Relaxed surfaces of WNb4Si3 (I4/mcm)

Miller indices refer to the conventional cell with roughly a = 6.5 Å, c = 11.8 Å. A slab's termination, or an adsorbate's site, needn't be the most stable one. Unless it was free, the lattice is the bulk crystal's, which may come from another functional.

A (213) slab (64 Nb, 48 Si and 16 W atoms), relaxed in r2SCAN:
128
Lattice="14.5314 0 0 -2.9063 14.7499 0 0 0 24.1567" pbc="T T F"
W 11.664 14.464 7.704
Si 6.884 0.678 8.08
Si 10.376 0.657 8.086
Si 8.665 4.077 8.137
Si 8.975 8.025 8.101
Si 5.415 8.062 8.091
Si 7.236 11.458 8.135
Si 1.971 1.149 8.305
Nb 4.379 5.717 8.301
Nb 2.954 13.063 8.3
Si 12.675 1.097 8.474
Nb -0.045 2.863 8.454
Si 0.419 8.437 8.53
Nb -1.505 10.371 8.456
Nb 1.117 5.873 8.565
Si 11.288 8.472 8.566
Nb -0.457 13.289 8.555
Nb 10.489 5.934 8.728
Nb 9.084 13.318 8.671
W 4.419 0.671 8.765
Nb 11.069 3.126 8.812
Nb 6.306 3.186 8.757
W 2.941 8.063 8.762
Nb 9.642 10.5 8.806
Nb 4.856 10.571 8.764
Nb 7.215 6.303 8.931
Nb 5.77 13.652 8.905
Si 13.033 4.945 9.064
Si 11.555 12.353 9.106
Nb 2.879 3.5 9.18
Nb 1.452 10.843 9.188
W 8.685 1.791 9.633
W 7.239 9.183 9.611
Nb 13.026 7.376 10.191
Nb 14.517 0.015 10.259
Si 2.924 5.832 10.441
Si 1.461 13.2 10.402
Si 1.112 2.347 10.615
Si 4.681 2.369 10.576
Si -0.359 9.718 10.597
Si 3.243 9.74 10.598
Nb 6.315 0.304 10.736
Nb 11.143 0.314 10.705
Nb 8.707 4.633 10.727
Nb 9.66 7.673 10.71
Nb 7.261 12.013 10.729
W 13.077 2.572 10.809
Nb 4.869 7.68 10.756
W 11.63 9.899 10.865
Nb 0.477 4.877 11.027
Nb 2.91 0.551 11.12
Nb 5.339 4.889 11.071
Nb 1.449 7.929 11.108
Nb -0.981 12.249 11.052
Nb 3.893 12.262 11.068
Si 6.949 2.823 11.227
Si 10.515 2.756 11.177
Si 9.064 10.127 11.174
Si 5.51 10.194 11.236
Nb 11.64 5.148 11.437
Nb 10.188 12.513 11.454
Si 5.82 14.106 11.545
Si 7.255 6.696 11.598
W 2.912 3.436 12.086
W 1.448 10.811 12.071
Si 13.071 0.141 12.612
Si 11.636 7.55 12.559
Nb 8.702 1.734 12.702
Nb 7.251 9.099 12.719
Si 13.381 4.052 12.921
Si 11.942 11.424 12.93
Si 9.826 4.12 12.983
Nb 2.911 6.318 13.049
Si 8.376 11.491 12.98
Nb 1.449 13.696 13.036
Nb 0.466 1.985 13.088
Nb 5.341 1.998 13.105
Nb -0.98 9.357 13.086
Nb 3.882 9.369 13.13
W 7.26 4.348 13.292
W 5.814 11.675 13.348
Nb 11.63 2.233 13.427
Nb -0.509 6.567 13.4
Nb 9.23 6.573 13.447
Nb 10.184 9.613 13.43
Nb -1.955 13.942 13.421
Si 3.247 11.899 13.542
Nb 7.748 13.933 13.452
Si 1.116 4.507 13.558
Si 4.718 4.529 13.559
Si -0.322 11.877 13.58
Si 1.436 8.414 13.715
Si 2.898 1.046 13.755
Nb 4.374 14.232 13.898
Nb 5.865 6.871 13.966
W 11.652 5.063 14.546
W 10.206 12.456 14.523
Nb 2.907 3.404 14.969
Nb 1.481 10.747 14.977
Si 7.336 1.893 15.05
Si 5.858 9.301 15.092
Nb 11.675 7.944 15.226
Nb 13.12 0.595 15.252
Nb 7.822 11.12 15.344
Nb -0.497 3.676 15.393
Nb 9.249 3.746 15.35
W 1.418 6.184 15.395
Nb 8.401 8.313 15.429
Nb -1.947 11.06 15.399
W -0.059 13.576 15.391
Nb 9.807 0.929 15.485
Nb 4.816 0.957 15.601
Si 3.941 5.81 15.627
Si 7.603 5.774 15.591
Nb 3.242 8.374 15.591
Nb 5.864 3.875 15.701
Nb 4.404 11.383 15.703
Si 6.216 13.15 15.683
Nb 1.405 1.184 15.857
Nb -0.02 8.53 15.856
Si 2.389 13.097 15.851
Si 11.655 2.789 16.022
Si 10.226 10.169 16.02
Si -1.056 6.184 16.065
Si 9.915 6.221 16.056
Si -2.525 13.569 16.076
Si 8.515 13.59 16.07
W 4.321 14.533 16.453

A (213) slab with O added as an adsorbate (64 Nb, 1 O, 48 Si and 16 W atoms), relaxed in r2SCAN with the first 65 atoms held:
129
Lattice="14.5314 0 0 -2.9063 14.7499 0 0 0 24.1567" pbc="T T F"
W 11.664 14.464 6.454
Si 6.884 0.678 6.83
Si 10.376 0.657 6.836
Si 5.415 8.062 6.841
Si 8.665 4.077 6.887
Si 8.975 8.025 6.851
Si 7.236 11.458 6.885
Nb 2.954 13.063 7.05
Si 1.971 1.149 7.055
Nb 4.379 5.717 7.051
Si 12.675 1.097 7.224
Nb -0.045 2.863 7.204
Nb -1.505 10.371 7.206
Nb 1.117 5.873 7.315
Si 0.419 8.437 7.28
Si 11.288 8.472 7.316
Nb -0.457 13.289 7.305
Nb 9.084 13.318 7.421
W 4.419 0.671 7.515
Nb 6.306 3.186 7.507
Nb 10.489 5.934 7.478
W 2.941 8.063 7.512
Nb 4.856 10.571 7.514
Nb 11.069 3.126 7.562
Nb 9.642 10.5 7.556
Nb 7.215 6.303 7.681
Nb 5.77 13.652 7.655
Si 13.033 4.945 7.814
Nb 2.879 3.5 7.93
Nb 1.452 10.843 7.938
Si 11.555 12.353 7.856
W 8.685 1.791 8.383
W 7.239 9.183 8.361
Nb 13.026 7.376 8.941
Nb 14.517 0.015 9.009
Si 2.924 5.832 9.191
Si 1.461 13.2 9.152
Si 4.681 2.369 9.326
Si -0.359 9.718 9.347
Si 3.243 9.74 9.348
Si 1.112 2.347 9.365
Nb 6.315 0.304 9.486
Nb 11.143 0.314 9.455
Nb 8.707 4.633 9.477
Nb 4.869 7.68 9.506
Nb 9.66 7.673 9.46
Nb 7.261 12.013 9.479
W 13.077 2.572 9.559
W 11.63 9.899 9.615
Nb 0.477 4.877 9.777
Nb 5.339 4.889 9.821
Nb -0.981 12.249 9.802
Nb 3.893 12.262 9.818
Nb 2.91 0.551 9.87
Si 10.515 2.756 9.927
Nb 1.449 7.929 9.858
Si 9.064 10.127 9.924
Si 6.949 2.823 9.977
Si 5.51 10.194 9.986
Nb 11.64 5.148 10.187
Nb 10.188 12.513 10.204
Si 7.255 6.696 10.348
Si 5.82 14.106 10.295
W 2.912 3.436 10.836
W 1.448 10.811 10.821
Si 11.635 7.555 11.307
Si 13.074 0.147 11.359
Nb 8.706 1.734 11.45
Nb 7.252 9.099 11.471
Si 9.833 4.122 11.731
Si 13.377 4.054 11.674
Si 11.943 11.423 11.679
Si 8.375 11.491 11.731
Nb 0.476 1.994 11.84
Nb 2.91 6.31 11.797
Nb -0.977 9.359 11.834
Nb 1.446 13.691 11.784
Nb 5.342 2.005 11.858
Nb 3.88 9.373 11.879
W 7.275 4.347 12.042
Nb -0.519 6.566 12.149
W 5.812 11.673 12.1
Nb 11.628 2.233 12.181
Nb 9.229 6.575 12.196
Nb 10.183 9.612 12.18
Nb -1.953 13.945 12.166
Nb 7.751 13.933 12.201
Si 1.113 4.512 12.299
Si 4.721 4.529 12.317
Si -0.323 11.882 12.335
Si 3.243 11.895 12.293
Si 2.901 1.044 12.516
Si 1.433 8.406 12.463
Nb 4.374 14.222 12.636
Nb 5.873 6.865 12.702
W 11.643 5.059 13.306
W 10.206 12.453 13.272
Nb 1.471 10.739 13.724
Si 7.338 1.891 13.775
Nb 2.936 3.414 13.784
Si 5.856 9.3 13.844
Nb 13.116 0.577 14.004
Nb 11.667 7.94 13.978
Nb -0.485 3.673 14.14
Nb 9.243 3.746 14.091
W 1.415 6.178 14.136
Nb -1.946 11.051 14.147
Nb 7.822 11.115 14.093
W -0.062 13.59 14.146
Nb 9.804 0.931 14.233
Nb 8.404 8.31 14.179
Si 3.946 5.899 14.338
Nb 3.222 8.413 14.348
Nb 4.817 0.948 14.414
Si 7.584 5.781 14.364
Si 6.228 13.148 14.425
Nb 5.816 3.856 14.47
Nb 4.41 11.388 14.452
Nb 1.323 1.188 14.582
Nb -0.018 8.527 14.607
Si 2.383 13.076 14.601
Si 11.654 2.789 14.773
Si -1.056 6.181 14.816
Si 9.899 6.218 14.81
Si 10.226 10.168 14.769
Si -2.525 13.551 14.816
Si 8.517 13.577 14.829
W 4.323 14.507 15.178
O 4.278 2.702 15.255

A (213) slab with O added as an adsorbate (64 Nb, 1 O, 48 Si and 16 W atoms), relaxed in r2SCAN with the first 65 atoms held:
129
Lattice="14.5314 0 0 -2.9063 14.7499 0 0 0 24.1567" pbc="T T F"
W 11.664 14.464 6.454
Si 6.884 0.678 6.83
Si 10.376 0.657 6.836
Si 5.415 8.062 6.841
Si 8.665 4.077 6.887
Si 8.975 8.025 6.851
Si 7.236 11.458 6.885
Nb 2.954 13.063 7.05
Si 1.971 1.149 7.055
Nb 4.379 5.717 7.051
Si 12.675 1.097 7.224
Nb -0.045 2.863 7.204
Nb -1.505 10.371 7.206
Nb 1.117 5.873 7.315
Si 0.419 8.437 7.28
Si 11.288 8.472 7.316
Nb -0.457 13.289 7.305
Nb 9.084 13.318 7.421
W 4.419 0.671 7.515
Nb 6.306 3.186 7.507
Nb 10.489 5.934 7.478
W 2.941 8.063 7.512
Nb 4.856 10.571 7.514
Nb 11.069 3.126 7.562
Nb 9.642 10.5 7.556
Nb 7.215 6.303 7.681
Nb 5.77 13.652 7.655
Si 13.033 4.945 7.814
Nb 2.879 3.5 7.93
Nb 1.452 10.843 7.938
Si 11.555 12.353 7.856
W 8.685 1.791 8.383
W 7.239 9.183 8.361
Nb 13.026 7.376 8.941
Nb 14.517 0.015 9.009
Si 2.924 5.832 9.191
Si 1.461 13.2 9.152
Si 4.681 2.369 9.326
Si -0.359 9.718 9.347
Si 3.243 9.74 9.348
Si 1.112 2.347 9.365
Nb 6.315 0.304 9.486
Nb 11.143 0.314 9.455
Nb 8.707 4.633 9.477
Nb 4.869 7.68 9.506
Nb 9.66 7.673 9.46
Nb 7.261 12.013 9.479
W 13.077 2.572 9.559
W 11.63 9.899 9.615
Nb 0.477 4.877 9.777
Nb 5.339 4.889 9.821
Nb -0.981 12.249 9.802
Nb 3.893 12.262 9.818
Nb 2.91 0.551 9.87
Si 10.515 2.756 9.927
Nb 1.449 7.929 9.858
Si 9.064 10.127 9.924
Si 6.949 2.823 9.977
Si 5.51 10.194 9.986
Nb 11.64 5.148 10.187
Nb 10.188 12.513 10.204
Si 7.255 6.696 10.348
Si 5.82 14.106 10.295
W 2.912 3.436 10.836
W 1.448 10.811 10.821
Si 11.64 7.547 11.316
Si 13.069 0.142 11.365
Nb 8.701 1.733 11.453
Nb 7.247 9.101 11.474
Si 9.821 4.118 11.732
Si 13.382 4.054 11.67
Si 11.937 11.423 11.683
Si 8.373 11.491 11.732
Nb 0.463 1.986 11.836
Nb 2.905 6.312 11.806
Nb -0.982 9.358 11.845
Nb 1.449 13.701 11.785
Nb 5.34 1.993 11.855
Nb 3.886 9.381 11.873
W 7.259 4.35 12.041
W 5.811 11.678 12.098
Nb 11.628 2.235 12.176
Nb -0.5 6.564 12.161
Nb 9.228 6.573 12.192
Nb 10.182 9.611 12.187
Nb -1.959 13.944 12.17
Nb 7.743 13.935 12.202
Si 1.114 4.516 12.3
Si 4.719 4.52 12.302
Si -0.33 11.885 12.318
Si 3.246 11.904 12.288
Si 1.449 8.429 12.449
Si 2.893 1.05 12.507
Nb 4.374 14.232 12.644
Nb 5.867 6.874 12.712
W 11.645 5.065 13.283
W 10.2 12.461 13.273
Nb 2.886 3.414 13.716
Nb 1.455 10.771 13.709
Si 7.341 1.889 13.801
Si 5.845 9.288 13.853
Nb 13.114 0.599 14.004
Nb 11.675 7.975 13.986
Nb -0.486 3.689 14.138
Nb 9.251 3.747 14.103
Nb 7.807 11.115 14.093
W -0.062 13.581 14.133
Nb 9.805 0.927 14.245
W 1.427 6.126 14.246
Nb 8.401 8.317 14.178
Nb -1.941 11.067 14.153
Nb 4.817 0.958 14.349
Si 3.991 5.788 14.313
Si 7.609 5.773 14.34
Nb 5.878 3.867 14.445
Nb 3.188 8.367 14.433
Si 6.201 13.144 14.424
Nb 4.386 11.36 14.454
Nb 1.406 1.19 14.613
Nb 0.07 8.497 14.64
Si 2.387 13.097 14.592
Si 11.656 2.797 14.766
Si -1.113 6.183 14.782
Si 9.92 6.231 14.799
Si 10.217 10.19 14.774
Si -2.528 13.576 14.825
Si 8.504 13.589 14.817
W 4.313 14.53 15.205
O 1.658 7.637 15.617

A (112) slab (24 Nb, 18 Si and 6 W atoms), relaxed in r2SCAN with the first 25 atoms held:
48
Lattice="7.5167 0 0 0 9.1904 0 0 0 24.8717" pbc="T T F"
Si 1.409 1.101 6.15
Si 1.409 3.494 6.15
Si 5.236 0.038 6.431
Nb 3.76 2.298 6.429
Si 5.236 4.557 6.431
Nb 6.615 2.298 6.6
Si 0.73 6.893 7.072
Nb 2.783 5.328 7.405
Nb 2.783 8.458 7.405
Nb 5.635 6.893 7.635
W 7.484 4.607 7.994
W 7.484 9.179 7.994
Nb 1.881 2.298 8.538
Nb 4.691 0.787 8.896
Nb 4.691 3.808 8.896
Si 6.879 2.298 9.028
Nb 0.935 6.893 9.777
Si 2.354 0 9.907
Si 2.354 4.595 9.907
Si 6.112 5.694 9.907
Si 6.112 8.091 9.907
Nb 3.772 6.893 10.037
Si 5.38 2.298 10.855
Nb 7.515 0.764 10.99
Nb 7.515 3.831 10.99
Nb 2.834 2.298 11.277
W 4.677 4.608 11.721
W 4.677 9.178 11.721
Nb 6.583 6.893 12.202
Nb 1.893 5.382 12.506
Nb 1.893 8.404 12.506
Si 3.994 6.893 12.669
Nb 5.658 2.298 13.386
Si 7.08 4.616 13.528
Si 7.08 9.169 13.528
Si 3.313 1.101 13.567
Si 3.313 3.494 13.567
Nb 0.974 2.298 13.673
Nb 4.743 5.322 14.553
Nb 4.743 8.464 14.553
Nb 0.026 6.893 14.874
Si 2.644 6.893 15.063
W 1.737 0.063 15.181
W 1.737 4.532 15.181
Nb 3.905 2.298 15.773
Nb 6.63 0.936 15.883
Nb 6.63 3.659 15.883
Si 1.337 2.298 16.441

A (112) slab (24 Nb, 18 Si and 6 W atoms), relaxed in r2SCAN with the first 23 atoms held:
48
Lattice="7.5167 0 0 0 9.1904 0 0 0 24.8717" pbc="T T F"
Si 1.346 2.298 5.946
Nb 6.644 0.933 6.496
Nb 6.644 3.662 6.496
Nb 3.913 2.298 6.612
W 1.752 0.064 7.209
W 1.752 4.531 7.209
Si 2.652 6.893 7.342
Nb 0.032 6.893 7.51
Nb 4.748 5.329 7.844
Nb 4.748 8.457 7.844
Nb 0.984 2.298 8.713
Si 3.321 1.104 8.822
Si 3.321 3.492 8.822
Si 7.095 4.617 8.849
Si 7.095 9.168 8.849
Nb 5.67 2.298 8.987
Si 4.036 6.893 9.777
Nb 1.9 5.359 9.912
Nb 1.9 8.427 9.912
Nb 6.577 6.893 10.168
W 4.708 0 10.646
W 4.708 4.595 10.646
Nb 2.838 2.298 11.125
Nb 0.002 0.742 11.414
Nb 0.002 3.853 11.414
Si 5.397 2.298 11.504
Nb 3.775 6.893 12.35
Si 2.338 4.601 12.477
Si 6.127 5.703 12.501
Si 6.127 8.083 12.501
Si 2.338 9.184 12.477
Nb 0.94 6.893 12.689
Si 6.873 2.298 13.355
Nb 4.688 0.787 13.477
Nb 4.688 3.808 13.477
Nb 1.88 2.298 13.843
W 7.481 4.605 14.408
W 7.481 9.181 14.408
Nb 5.632 6.893 14.767
Nb 2.783 5.328 14.986
Nb 2.783 8.458 14.986
Si 0.728 6.893 15.365
Nb 6.612 2.298 15.783
Si 5.228 0.044 15.95
Nb 3.756 2.298 15.957
Si 5.228 4.552 15.95
Si 1.409 1.104 16.238
Si 1.409 3.491 16.238

A (112) slab with O added as an adsorbate (24 Nb, 1 O, 18 Si and 6 W atoms), relaxed in r2SCAN with the first 25 atoms held:
49
Lattice="7.5167 0 0 0 9.1904 0 0 0 24.8717" pbc="T T F"
Si 1.409 1.101 6.15
Si 1.409 3.494 6.15
Si 5.236 0.038 6.431
Nb 3.76 2.298 6.429
Si 5.236 4.557 6.431
Nb 6.615 2.298 6.6
Si 0.73 6.893 7.072
Nb 2.783 5.328 7.405
Nb 2.783 8.458 7.405
Nb 5.635 6.893 7.635
W 7.484 4.607 7.994
W 7.484 9.179 7.994
Nb 1.881 2.298 8.538
Nb 4.691 0.787 8.896
Nb 4.691 3.808 8.896
Si 6.879 2.298 9.028
Nb 0.935 6.893 9.777
Si 2.354 0 9.907
Si 2.354 4.595 9.907
Si 6.112 5.694 9.907
Si 6.112 8.091 9.907
Nb 3.772 6.893 10.037
Si 5.38 2.298 10.855
Nb 7.515 0.764 10.99
Nb 7.515 3.831 10.99
Nb 2.838 2.298 11.273
W 4.674 4.607 11.72
W 4.674 9.179 11.72
Nb 6.581 6.893 12.201
Nb 1.896 5.382 12.504
Nb 1.896 8.404 12.504
Si 3.995 6.893 12.66
Nb 5.654 2.298 13.407
Si 7.09 4.618 13.532
Si 7.09 9.167 13.532
Si 3.312 1.099 13.559
Si 3.312 3.497 13.559
Nb 0.973 2.298 13.67
Nb 4.753 5.33 14.544
Nb 4.753 8.455 14.544
Nb 0.003 6.893 14.887
Si 2.642 6.893 15.069
W 1.736 0.065 15.173
W 1.736 4.53 15.173
Nb 3.883 2.298 15.814
Nb 6.625 0.893 15.911
Nb 6.625 3.702 15.911
Si 1.326 2.298 16.399
O 5.503 2.298 16.973
